Relaxed structures from a DFT study of an adlayer of C6H6 on Mo/Si-terminated tetragonal MoSi2(110)

They can include metastable forms and reference structures, such as a clean host or a free molecule. Learned potentials proposed many of the starting structures, and made any amorphous part.

A slab (C6H6Mo36Si72), relaxed in rev-vdW-DF2 with the first 54 atoms held:
120
Lattice="13.6297 0 0 -6.8034 11.8102 0 0 0 25" pbc="T T F"
Si 3.422 0.648 6
Si 7.966 0.648 6
Si 12.509 0.648 6
Mo 1.138 1.968 6
Mo 5.681 1.968 6
Mo 10.224 1.968 6
Si -1.147 3.289 6
Si 3.396 3.289 6
Si 7.94 3.289 6
Si 1.154 4.585 6
Si 5.698 4.585 6
Si 10.241 4.585 6
Mo -1.13 5.905 6
Mo 3.413 5.905 6
Mo 7.956 5.905 6
Si -3.415 7.226 6
Si 1.129 7.226 6
Si 5.672 7.226 6
Si -1.113 8.521 6
Si 3.43 8.521 6
Si 7.973 8.521 6
Mo -3.398 9.842 6
Mo 1.145 9.842 6
Mo 5.689 9.842 6
Si -5.683 11.162 6
Si -1.139 11.162 6
Si 3.404 11.162 6
Mo 0 0 8.274
Mo 4.543 0 8.274
Mo 9.086 0 8.274
Si 2.259 1.321 8.274
Si 6.802 1.321 8.274
Si 11.345 1.321 8.274
Si 0.017 2.616 8.274
Si 4.56 2.616 8.274
Si 9.103 2.616 8.274
Mo -2.268 3.937 8.274
Mo 2.275 3.937 8.274
Mo 6.819 3.937 8.274
Si -0.009 5.257 8.274
Si 4.534 5.257 8.274
Si 9.077 5.257 8.274
Si -2.251 6.553 8.274
Si 2.292 6.553 8.274
Si 6.835 6.553 8.274
Mo -4.536 7.873 8.274
Mo 0.008 7.873 8.274
Mo 4.551 7.873 8.274
Si -2.277 9.194 8.274
Si 2.266 9.194 8.274
Si 6.809 9.194 8.274
Si -4.519 10.49 8.274
Si 0.024 10.49 8.274
Si 4.568 10.49 8.274
Mo 1.137 1.967 10.515
Mo 5.681 1.968 10.517
Mo 10.225 1.969 10.518
Mo -1.13 5.905 10.517
Mo 3.418 5.913 10.53
Mo 7.957 5.905 10.518
Mo -3.397 9.843 10.518
Mo 1.145 9.841 10.519
Mo 5.684 9.834 10.52
Si 3.423 0.647 10.569
Si 7.965 0.649 10.57
Si 12.509 0.649 10.568
Si -1.148 3.289 10.569
Si 3.395 3.287 10.568
Si 7.939 3.288 10.57
Si 1.153 4.582 10.568
Si 5.698 4.584 10.568
Si 10.24 4.585 10.572
Si -3.413 7.226 10.57
Si 1.128 7.226 10.567
Si 5.67 7.225 10.581
Si -1.114 8.521 10.571
Si 3.431 8.52 10.581
Si 7.975 8.522 10.562
Si -5.681 11.163 10.568
Si -1.138 11.162 10.572
Si 3.404 11.164 10.563
Mo 4.543 0.001 12.717
Mo 9.09 0.003 12.712
Mo -2.267 3.937 12.717
Mo 2.272 3.931 12.715
Mo 6.816 3.936 12.718
Mo -4.535 7.878 12.712
Mo 0.008 7.869 12.718
Mo 6.824 11.806 12.715
Si 2.238 1.329 12.82
Si 6.783 1.331 12.828
Si 11.322 1.334 12.832
Si 0.034 2.602 12.821
Si 4.58 2.603 12.829
Si 9.12 2.607 12.827
Si 4.507 5.246 12.82
Si -0.032 5.267 12.829
Si 9.055 5.271 12.836
Si -2.233 6.542 12.828
Si 2.295 6.524 12.816
Si 6.863 6.543 12.81
Mo 4.559 7.885 12.787
Si -2.294 9.205 12.827
Si 2.243 9.211 12.812
Si 6.806 9.22 12.804
Si -4.495 10.478 12.832
Si 0.047 10.477 12.836
Si 4.592 10.499 12.807
H 5.344 6.552 15.43
H 3.122 7.689 15.428
C 5.287 7.636 15.538
C 4.035 8.278 15.531
H 7.411 7.86 15.918
C 6.444 8.367 15.89
C 3.953 9.646 15.877
H 2.977 10.136 15.894
C 6.349 9.712 16.217
C 5.097 10.355 16.21
H 7.247 10.271 16.489
H 5.025 11.411 16.476

A slab (C6H6Mo36Si72), relaxed in rev-vdW-DF2 with the first 54 atoms held:
120
Lattice="13.6297 0 0 -6.8034 11.8102 0 0 0 25" pbc="T T F"
Si 3.422 0.648 6
Si 7.966 0.648 6
Si 12.509 0.648 6
Mo 1.138 1.968 6
Mo 5.681 1.968 6
Mo 10.224 1.968 6
Si -1.147 3.289 6
Si 3.396 3.289 6
Si 7.94 3.289 6
Si 1.154 4.585 6
Si 5.698 4.585 6
Si 10.241 4.585 6
Mo -1.13 5.905 6
Mo 3.413 5.905 6
Mo 7.956 5.905 6
Si -3.415 7.226 6
Si 1.129 7.226 6
Si 5.672 7.226 6
Si -1.113 8.521 6
Si 3.43 8.521 6
Si 7.973 8.521 6
Mo -3.398 9.842 6
Mo 1.145 9.842 6
Mo 5.689 9.842 6
Si -5.683 11.162 6
Si -1.139 11.162 6
Si 3.404 11.162 6
Mo 0 0 8.274
Mo 4.543 0 8.274
Mo 9.086 0 8.274
Si 2.259 1.321 8.274
Si 6.802 1.321 8.274
Si 11.345 1.321 8.274
Si 0.017 2.616 8.274
Si 4.56 2.616 8.274
Si 9.103 2.616 8.274
Mo -2.268 3.937 8.274
Mo 2.275 3.937 8.274
Mo 6.819 3.937 8.274
Si -0.009 5.257 8.274
Si 4.534 5.257 8.274
Si 9.077 5.257 8.274
Si -2.251 6.553 8.274
Si 2.292 6.553 8.274
Si 6.835 6.553 8.274
Mo -4.536 7.873 8.274
Mo 0.008 7.873 8.274
Mo 4.551 7.873 8.274
Si -2.277 9.194 8.274
Si 2.266 9.194 8.274
Si 6.809 9.194 8.274
Si -4.519 10.49 8.274
Si 0.024 10.49 8.274
Si 4.568 10.49 8.274
Mo 1.133 1.96 10.53
Mo 5.681 1.969 10.517
Mo 10.224 1.969 10.518
Mo -1.13 5.905 10.517
Mo 3.414 5.907 10.515
Mo 7.956 5.905 10.518
Mo -3.398 9.843 10.519
Mo 1.145 9.841 10.518
Mo 5.693 9.85 10.52
Si 3.423 0.648 10.567
Si 7.964 0.647 10.57
Si 12.51 0.648 10.58
Si -1.147 3.29 10.568
Si 3.398 3.291 10.568
Si 7.94 3.288 10.572
Si 1.156 4.587 10.568
Si 5.699 4.585 10.569
Si 10.241 4.585 10.57
Si -3.415 7.224 10.57
Si 1.128 7.226 10.569
Si 5.672 7.225 10.568
Si -1.115 8.522 10.572
Si 3.429 8.521 10.568
Si 7.973 8.521 10.563
Si -5.684 11.164 10.582
Si -1.139 11.163 10.571
Si 3.402 11.162 10.562
Mo 4.543 0.005 12.718
Mo -2.265 3.938 12.717
Mo 2.279 3.943 12.715
Mo 6.818 3.937 12.717
Mo 0.008 7.872 12.717
Mo 4.553 7.878 12.716
Mo 9.091 7.871 12.713
Mo 2.282 11.806 12.712
Si 2.256 1.349 12.815
Si 6.784 1.332 12.828
Si 11.317 1.331 12.809
Si 0.044 2.628 12.82
Si 4.583 2.607 12.829
Si 9.125 2.602 12.836
Si -0.03 5.271 12.829
Si 4.517 5.271 12.821
Si 9.06 5.267 12.827
Si -2.233 6.542 12.827
Si 2.313 6.545 12.82
Si 6.858 6.54 12.832
Si -2.3 9.207 12.836
Si 2.243 9.206 12.832
Si 6.784 9.186 12.809
Si -4.496 10.473 12.814
Si 0.041 10.479 12.827
Si 4.571 10.464 12.805
Mo 6.818 11.8 12.786
H 1.39 0.236 15.428
H 12.779 1.334 15.43
C 12.855 0.251 15.543
C -6.315 11.442 15.534
H -5.226 9.602 15.897
C 7.42 10.076 15.881
C 4.908 11.312 15.898
H 3.933 11.803 15.927
C 6.288 9.348 16.217
C 5.026 9.97 16.226
H 6.378 8.293 16.484
H 4.138 9.397 16.501

A slab (C6H6Mo36Si72), relaxed in rev-vdW-DF2 with the first 54 atoms held:
120
Lattice="13.6297 0 0 -6.8034 11.8102 0 0 0 25" pbc="T T F"
Si 3.422 0.648 6
Si 7.966 0.648 6
Si 12.509 0.648 6
Mo 1.138 1.968 6
Mo 5.681 1.968 6
Mo 10.224 1.968 6
Si -1.147 3.289 6
Si 3.396 3.289 6
Si 7.94 3.289 6
Si 1.154 4.585 6
Si 5.698 4.585 6
Si 10.241 4.585 6
Mo -1.13 5.905 6
Mo 3.413 5.905 6
Mo 7.956 5.905 6
Si -3.415 7.226 6
Si 1.129 7.226 6
Si 5.672 7.226 6
Si -1.113 8.521 6
Si 3.43 8.521 6
Si 7.973 8.521 6
Mo -3.398 9.842 6
Mo 1.145 9.842 6
Mo 5.689 9.842 6
Si -5.683 11.162 6
Si -1.139 11.162 6
Si 3.404 11.162 6
Mo 0 0 8.274
Mo 4.543 0 8.274
Mo 9.086 0 8.274
Si 2.259 1.321 8.274
Si 6.802 1.321 8.274
Si 11.345 1.321 8.274
Si 0.017 2.616 8.274
Si 4.56 2.616 8.274
Si 9.103 2.616 8.274
Mo -2.268 3.937 8.274
Mo 2.275 3.937 8.274
Mo 6.819 3.937 8.274
Si -0.009 5.257 8.274
Si 4.534 5.257 8.274
Si 9.077 5.257 8.274
Si -2.251 6.553 8.274
Si 2.292 6.553 8.274
Si 6.835 6.553 8.274
Mo -4.536 7.873 8.274
Mo 0.008 7.873 8.274
Mo 4.551 7.873 8.274
Si -2.277 9.194 8.274
Si 2.266 9.194 8.274
Si 6.809 9.194 8.274
Si -4.519 10.49 8.274
Si 0.024 10.49 8.274
Si 4.568 10.49 8.274
Mo 1.138 1.969 10.517
Mo 5.681 1.969 10.519
Mo 10.219 1.96 10.53
Mo -1.129 5.907 10.515
Mo 3.412 5.904 10.518
Mo 7.957 5.906 10.517
Mo -3.398 9.841 10.518
Mo 1.15 9.85 10.52
Mo 5.689 9.842 10.519
Si 3.421 0.648 10.57
Si 7.967 0.648 10.581
Si 12.509 0.648 10.568
Si -1.146 3.291 10.568
Si 3.397 3.288 10.572
Si 7.939 3.29 10.567
Si 1.155 4.585 10.569
Si 5.698 4.585 10.571
Si 10.242 4.587 10.568
Si -3.415 7.227 10.569
Si 1.129 7.224 10.568
Si 5.672 7.224 10.57
Si -1.114 8.521 10.568
Si 3.43 8.52 10.562
Si 7.972 8.522 10.572
Si -5.682 11.163 10.57
Si -1.14 11.162 10.563
Si 3.404 11.164 10.581
Mo -0.001 0.003 12.718
Mo -2.265 3.943 12.715
Mo 2.274 3.936 12.717
Mo 6.822 3.939 12.718
Mo -4.535 7.873 12.717
Mo 0.01 7.878 12.716
Mo 4.547 7.87 12.713
Mo -2.261 11.807 12.712
Si 2.24 1.331 12.828
Si 6.775 1.332 12.811
Si 11.341 1.35 12.82
Si 0.038 2.605 12.829
Si 4.583 2.603 12.836
Si 9.129 2.629 12.815
Si -0.027 5.271 12.82
Si 4.516 5.266 12.827
Si 9.057 5.272 12.829
Si -2.23 6.545 12.821
Si 2.314 6.539 12.832
Si 6.854 6.543 12.828
Si -2.3 9.207 12.832
Si 2.242 9.185 12.804
Si 6.786 9.206 12.836
Si -4.502 10.48 12.827
Si 0.028 10.464 12.808
Si 4.59 10.471 12.812
Mo 2.276 11.798 12.787
H 8.531 1.344 15.426
H 3.809 11.777 15.431
C 8.466 0.26 15.531
C 2.836 11.294 15.538
H 6.328 0.271 15.894
H 3.683 9.334 15.92
C 2.766 9.928 15.891
C 0.43 11.47 15.876
C 1.548 9.35 16.218
C 0.374 10.126 16.21
H 1.501 8.294 16.491
H -0.582 9.67 16.476

A slab (C6H6Mo36Si72), relaxed in rev-vdW-DF2 with the first 54 atoms held:
120
Lattice="13.6297 0 0 -6.8034 11.8102 0 0 0 25" pbc="T T F"
Si 3.422 0.648 6
Si 7.966 0.648 6
Si 12.509 0.648 6
Mo 1.138 1.968 6
Mo 5.681 1.968 6
Mo 10.224 1.968 6
Si -1.147 3.289 6
Si 3.396 3.289 6
Si 7.94 3.289 6
Si 1.154 4.585 6
Si 5.698 4.585 6
Si 10.241 4.585 6
Mo -1.13 5.905 6
Mo 3.413 5.905 6
Mo 7.956 5.905 6
Si -3.415 7.226 6
Si 1.129 7.226 6
Si 5.672 7.226 6
Si -1.113 8.521 6
Si 3.43 8.521 6
Si 7.973 8.521 6
Mo -3.398 9.842 6
Mo 1.145 9.842 6
Mo 5.689 9.842 6
Si -5.683 11.162 6
Si -1.139 11.162 6
Si 3.404 11.162 6
Mo 0 0 8.274
Mo 4.543 0 8.274
Mo 9.086 0 8.274
Si 2.259 1.321 8.274
Si 6.802 1.321 8.274
Si 11.345 1.321 8.274
Si 0.017 2.616 8.274
Si 4.56 2.616 8.274
Si 9.103 2.616 8.274
Mo -2.268 3.937 8.274
Mo 2.275 3.937 8.274
Mo 6.819 3.937 8.274
Si -0.009 5.257 8.274
Si 4.534 5.257 8.274
Si 9.077 5.257 8.274
Si -2.251 6.553 8.274
Si 2.292 6.553 8.274
Si 6.835 6.553 8.274
Mo -4.536 7.873 8.274
Mo 0.008 7.873 8.274
Mo 4.551 7.873 8.274
Si -2.277 9.194 8.274
Si 2.266 9.194 8.274
Si 6.809 9.194 8.274
Si -4.519 10.49 8.274
Si 0.024 10.49 8.274
Si 4.568 10.49 8.274
Mo 1.138 1.969 10.519
Mo 5.676 1.96 10.53
Mo 10.224 1.969 10.517
Mo -1.131 5.904 10.518
Mo 3.414 5.905 10.517
Mo 7.957 5.907 10.515
Mo -3.393 9.85 10.52
Mo 1.146 9.842 10.518
Mo 5.688 9.841 10.518
Si 3.424 0.648 10.581
Si 7.966 0.648 10.568
Si 12.507 0.647 10.57
Si -1.146 3.288 10.572
Si 3.396 3.29 10.567
Si 7.941 3.291 10.568
Si 1.155 4.585 10.571
Si 5.699 4.587 10.568
Si 10.242 4.585 10.569
Si -3.415 7.224 10.568
Si 1.129 7.224 10.57
Si 5.671 7.227 10.569
Si -1.113 8.52 10.562
Si 3.429 8.522 10.572
Si 7.972 8.521 10.568
Si -5.684 11.162 10.563
Si -1.14 11.164 10.581
Si 3.404 11.163 10.57
Mo 9.086 0.003 12.718
Mo 2.279 3.939 12.718
Mo 6.822 3.943 12.715
Mo 11.361 3.936 12.717
Mo -4.533 7.877 12.716
Mo 0.004 7.87 12.713
Mo 4.551 7.873 12.717
Mo 6.826 11.807 12.712
Si 2.232 1.332 12.812
Si 11.327 1.331 12.828
Si 6.798 1.35 12.82
Si 0.039 2.603 12.836
Si 4.586 2.629 12.814
Si 9.125 2.605 12.829
Si -0.027 5.266 12.827
Si 4.514 5.272 12.829
Si 9.06 5.271 12.82
Si -2.229 6.539 12.832
Si 2.311 6.543 12.828
Si 6.856 6.545 12.821
Si -2.301 9.185 12.804
Si 2.243 9.206 12.836
Si 6.787 9.207 12.832
Si -4.514 10.464 12.809
Si 0.047 10.471 12.81
Si 4.585 10.48 12.827
Mo -2.266 11.798 12.787
H 4.031 1.343 15.424
H -0.705 11.756 15.428
C 3.955 0.26 15.53
C -1.682 11.283 15.539
H 1.817 0.29 15.893
H -0.853 9.316 15.925
C -1.764 9.918 15.895
C -4.086 11.482 15.877
C -2.987 9.353 16.224
C -4.155 10.139 16.214
H -3.043 8.298 16.5
H -5.114 9.692 16.481

A slab (C6H6Mo36Si72), relaxed in rev-vdW-DF2 with the first 54 atoms held:
120
Lattice="13.6297 0 0 -6.8034 11.8102 0 0 0 25" pbc="T T F"
Si 3.422 0.648 6
Si 7.966 0.648 6
Si 12.509 0.648 6
Mo 1.138 1.968 6
Mo 5.681 1.968 6
Mo 10.224 1.968 6
Si -1.147 3.289 6
Si 3.396 3.289 6
Si 7.94 3.289 6
Si 1.154 4.585 6
Si 5.698 4.585 6
Si 10.241 4.585 6
Mo -1.13 5.905 6
Mo 3.413 5.905 6
Mo 7.956 5.905 6
Si -3.415 7.226 6
Si 1.129 7.226 6
Si 5.672 7.226 6
Si -1.113 8.521 6
Si 3.43 8.521 6
Si 7.973 8.521 6
Mo -3.398 9.842 6
Mo 1.145 9.842 6
Mo 5.689 9.842 6
Si -5.683 11.162 6
Si -1.139 11.162 6
Si 3.404 11.162 6
Mo 0 0 8.274
Mo 4.543 0 8.274
Mo 9.086 0 8.274
Si 2.259 1.321 8.274
Si 6.802 1.321 8.274
Si 11.345 1.321 8.274
Si 0.017 2.616 8.274
Si 4.56 2.616 8.274
Si 9.103 2.616 8.274
Mo -2.268 3.937 8.274
Mo 2.275 3.937 8.274
Mo 6.819 3.937 8.274
Si -0.009 5.257 8.274
Si 4.534 5.257 8.274
Si 9.077 5.257 8.274
Si -2.251 6.553 8.274
Si 2.292 6.553 8.274
Si 6.835 6.553 8.274
Mo -4.536 7.873 8.274
Mo 0.008 7.873 8.274
Mo 4.551 7.873 8.274
Si -2.277 9.194 8.274
Si 2.266 9.194 8.274
Si 6.809 9.194 8.274
Si -4.519 10.49 8.274
Si 0.024 10.49 8.274
Si 4.568 10.49 8.274
Mo 1.139 1.97 10.515
Mo 5.68 1.968 10.518
Mo 10.225 1.968 10.517
Mo -1.131 5.904 10.518
Mo 3.418 5.913 10.52
Mo 7.957 5.905 10.519
Mo -3.398 9.842 10.517
Mo 1.145 9.842 10.519
Mo 5.684 9.833 10.53
Si 3.423 0.648 10.569
Si 7.966 0.648 10.57
Si 12.51 0.65 10.568
Si -1.147 3.289 10.569
Si 3.397 3.288 10.568
Si 7.94 3.287 10.57
Si 1.153 4.584 10.568
Si 5.698 4.583 10.563
Si 10.24 4.585 10.572
Si -3.414 7.226 10.571
Si 1.127 7.225 10.562
Si 5.671 7.227 10.581
Si -1.115 8.521 10.57
Si 3.431 8.522 10.581
Si 7.974 8.521 10.567
Si -5.681 11.165 10.568
Si -1.139 11.162 10.572
Si 3.404 11.163 10.568
Mo 0.004 0.006 12.715
Mo 4.543 0 12.717
Mo 9.09 0.001 12.718
Mo -2.268 3.935 12.717
Mo 2.278 3.941 12.716
Mo 6.816 3.934 12.712
Mo -4.536 7.878 12.718
Mo 0.007 7.869 12.713
Si 2.241 1.334 12.821
Si 6.785 1.33 12.827
Si 11.325 1.334 12.829
Si 0.037 2.608 12.82
Si 4.583 2.603 12.832
Si 9.122 2.605 12.828
Si 4.51 5.248 12.807
Si -0.033 5.269 12.832
Si 9.055 5.27 12.836
Si -2.234 6.542 12.827
Si 2.296 6.527 12.804
Si 6.858 6.536 12.811
Mo 4.543 7.861 12.787
Si -2.295 9.205 12.828
Si 2.239 9.204 12.811
Si 6.807 9.223 12.816
Si -4.496 10.48 12.829
Si 0.046 10.476 12.836
Si 4.595 10.501 12.82
H 5.989 8.056 15.428
H 3.761 9.18 15.431
C 5.08 7.461 15.532
C 3.824 8.096 15.538
H 6.149 5.61 15.896
C 5.17 6.094 15.877
C 2.672 7.358 15.889
H 1.702 7.859 15.917
C 4.029 5.378 16.209
C 2.774 6.014 16.216
H 4.108 4.322 16.475
H 1.88 5.449 16.488

A slab (C12H12Mo36Si72), relaxed in rev-vdW-DF2 with the first 54 atoms held:
132
Lattice="13.6297 0 0 -6.8034 11.8102 0 0 0 25" pbc="T T F"
Si 3.422 0.648 6
Si 7.966 0.648 6
Si 12.509 0.648 6
Mo 1.138 1.968 6
Mo 5.681 1.968 6
Mo 10.224 1.968 6
Si -1.147 3.289 6
Si 3.396 3.289 6
Si 7.94 3.289 6
Si 1.154 4.585 6
Si 5.698 4.585 6
Si 10.241 4.585 6
Mo -1.13 5.905 6
Mo 3.413 5.905 6
Mo 7.956 5.905 6
Si -3.415 7.226 6
Si 1.129 7.226 6
Si 5.672 7.226 6
Si -1.113 8.521 6
Si 3.43 8.521 6
Si 7.973 8.521 6
Mo -3.398 9.842 6
Mo 1.145 9.842 6
Mo 5.689 9.842 6
Si -5.683 11.162 6
Si -1.139 11.162 6
Si 3.404 11.162 6
Mo 0 0 8.274
Mo 4.543 0 8.274
Mo 9.086 0 8.274
Si 2.259 1.321 8.274
Si 6.802 1.321 8.274
Si 11.345 1.321 8.274
Si 0.017 2.616 8.274
Si 4.56 2.616 8.274
Si 9.103 2.616 8.274
Mo -2.268 3.937 8.274
Mo 2.275 3.937 8.274
Mo 6.819 3.937 8.274
Si -0.009 5.257 8.274
Si 4.534 5.257 8.274
Si 9.077 5.257 8.274
Si -2.251 6.553 8.274
Si 2.292 6.553 8.274
Si 6.835 6.553 8.274
Mo -4.536 7.873 8.274
Mo 0.008 7.873 8.274
Mo 4.551 7.873 8.274
Si -2.277 9.194 8.274
Si 2.266 9.194 8.274
Si 6.809 9.194 8.274
Si -4.519 10.49 8.274
Si 0.024 10.49 8.274
Si 4.568 10.49 8.274
Mo 1.138 1.968 10.512
Mo 5.676 1.96 10.528
Mo 10.225 1.97 10.516
Mo -1.131 5.904 10.518
Mo 3.421 5.915 10.528
Mo 7.957 5.907 10.514
Mo -3.394 9.85 10.52
Mo 1.146 9.845 10.517
Mo 5.681 9.83 10.524
Si 3.424 0.648 10.579
Si 7.966 0.65 10.566
Si 12.507 0.648 10.565
Si -1.146 3.289 10.57
Si 3.396 3.288 10.565
Si 7.942 3.29 10.567
Si 1.155 4.584 10.569
Si 5.7 4.586 10.568
Si 10.242 4.585 10.57
Si -3.413 7.224 10.569
Si 1.126 7.226 10.563
Si 5.669 7.227 10.585
Si -1.115 8.521 10.562
Si 3.429 8.523 10.586
Si 7.974 8.52 10.563
Si -5.683 11.163 10.558
Si -1.14 11.164 10.583
Si 3.403 11.166 10.567
Mo 9.088 0.01 12.718
Mo -2.265 3.938 12.716
Mo 2.279 3.936 12.714
Mo 6.823 3.938 12.715
Mo -4.534 7.879 12.715
Mo 0.006 7.874 12.708
Mo 6.822 11.803 12.705
Si 2.23 1.328 12.805
Si 11.33 1.335 12.831
Si 6.802 1.351 12.813
Si 0.039 2.603 12.828
Si 4.589 2.624 12.822
Si 9.128 2.607 12.829
Si 4.511 5.24 12.826
Si -0.025 5.267 12.833
Si 9.061 5.271 12.825
Si -2.224 6.541 12.835
Si 2.289 6.532 12.798
Si 6.868 6.537 12.813
Mo 4.548 7.871 12.791
Si -2.305 9.186 12.81
Si 2.234 9.216 12.831
Si 6.806 9.22 12.806
Si -4.514 10.465 12.806
Si 0.049 10.472 12.815
Si 4.585 10.503 12.811
Mo -2.27 11.8 12.785
H 5.953 0.27 15.408
H 3.69 1.324 15.431
H 5.618 7.134 15.403
C -1.739 11.459 15.531
C 3.789 0.244 15.553
H 3.239 6.399 15.568
C 4.827 7.871 15.557
C 3.49 7.453 15.693
H 6.195 9.539 15.738
C 5.157 9.214 15.823
H -0.612 9.638 15.872
C -1.604 10.095 15.878
C -4.138 11.284 15.926
H -5.122 11.758 15.962
C 2.503 8.371 16.078
H 1.468 8.037 16.184
C -2.717 9.346 16.232
C 4.173 10.122 16.209
C 2.843 9.698 16.331
C -3.99 9.945 16.258
H 4.438 11.162 16.409
H -2.604 8.292 16.495
H -4.86 9.354 16.55
H 2.073 10.412 16.631

A slab (C12H12Mo36Si72), relaxed in rev-vdW-DF2 with the first 54 atoms held:
132
Lattice="13.6297 0 0 -6.8034 11.8102 0 0 0 25" pbc="T T F"
Si 3.422 0.648 6
Si 7.966 0.648 6
Si 12.509 0.648 6
Mo 1.138 1.968 6
Mo 5.681 1.968 6
Mo 10.224 1.968 6
Si -1.147 3.289 6
Si 3.396 3.289 6
Si 7.94 3.289 6
Si 1.154 4.585 6
Si 5.698 4.585 6
Si 10.241 4.585 6
Mo -1.13 5.905 6
Mo 3.413 5.905 6
Mo 7.956 5.905 6
Si -3.415 7.226 6
Si 1.129 7.226 6
Si 5.672 7.226 6
Si -1.113 8.521 6
Si 3.43 8.521 6
Si 7.973 8.521 6
Mo -3.398 9.842 6
Mo 1.145 9.842 6
Mo 5.689 9.842 6
Si -5.683 11.162 6
Si -1.139 11.162 6
Si 3.404 11.162 6
Mo 0 0 8.274
Mo 4.543 0 8.274
Mo 9.086 0 8.274
Si 2.259 1.321 8.274
Si 6.802 1.321 8.274
Si 11.345 1.321 8.274
Si 0.017 2.616 8.274
Si 4.56 2.616 8.274
Si 9.103 2.616 8.274
Mo -2.268 3.937 8.274
Mo 2.275 3.937 8.274
Mo 6.819 3.937 8.274
Si -0.009 5.257 8.274
Si 4.534 5.257 8.274
Si 9.077 5.257 8.274
Si -2.251 6.553 8.274
Si 2.292 6.553 8.274
Si 6.835 6.553 8.274
Mo -4.536 7.873 8.274
Mo 0.008 7.873 8.274
Mo 4.551 7.873 8.274
Si -2.277 9.194 8.274
Si 2.266 9.194 8.274
Si 6.809 9.194 8.274
Si -4.519 10.49 8.274
Si 0.024 10.49 8.274
Si 4.568 10.49 8.274
Mo 1.136 1.967 10.514
Mo 5.681 1.968 10.516
Mo 10.229 1.978 10.529
Mo -1.135 5.897 10.52
Mo 3.419 5.914 10.529
Mo 7.956 5.905 10.518
Mo -3.397 9.844 10.518
Mo 1.145 9.84 10.514
Mo 5.684 9.834 10.519
Si 3.422 0.648 10.57
Si 7.964 0.647 10.568
Si 12.509 0.648 10.565
Si -1.15 3.289 10.579
Si 3.396 3.287 10.568
Si 7.938 3.288 10.569
Si 1.154 4.583 10.561
Si 5.698 4.583 10.569
Si 10.241 4.584 10.582
Si -3.414 7.228 10.563
Si 1.129 7.226 10.565
Si 5.671 7.225 10.582
Si -1.114 8.522 10.569
Si 3.431 8.519 10.579
Si 7.975 8.523 10.563
Si -5.682 11.162 10.569
Si -1.139 11.162 10.57
Si 3.403 11.161 10.561
Mo 4.544 0.002 12.717
Mo 2.272 3.935 12.709
Mo 6.816 3.933 12.719
Mo -4.531 7.881 12.71
Mo 0.006 7.867 12.715
Mo 2.283 11.807 12.709
Mo 6.821 11.805 12.715
Si 2.235 1.331 12.829
Si 6.782 1.33 12.829
Si 11.316 1.31 12.818
Si 0.041 2.603 12.805
Si 4.578 2.604 12.829
Si 9.104 2.588 12.821
Mo -2.261 3.948 12.786
Si 4.509 5.245 12.82
Si -0.017 5.282 12.811
Si 9.053 5.278 12.817
Si 2.297 6.523 12.819
Si 6.866 6.542 12.819
Si -2.226 6.562 12.805
Mo 4.557 7.886 12.786
Si -2.296 9.208 12.832
Si 2.243 9.208 12.804
Si 6.805 9.22 12.806
Si -4.498 10.48 12.832
Si 0.045 10.475 12.829
Si 4.593 10.495 12.81
H 11.875 2.57 15.414
H 9.813 3.977 15.423
H 5.287 6.551 15.425
H 3.07 7.699 15.418
C -1.675 3.652 15.537
C 10.792 4.444 15.546
C 5.234 7.634 15.547
C 3.984 8.281 15.542
H 0.463 3.608 15.904
C -0.436 4.23 15.893
C -2.749 5.806 15.91
H -3.656 6.414 15.932
H 7.357 7.85 15.929
C 6.39 8.359 15.909
C 3.904 9.646 15.901
H 2.931 10.141 15.914
C -0.362 5.571 16.238
C -1.525 6.364 16.246
C 6.3 9.701 16.248
C 5.051 10.347 16.245
H 0.6 6.011 16.512
H -1.464 7.418 16.524
H 7.199 10.256 16.525
H 4.98 11.402 16.52
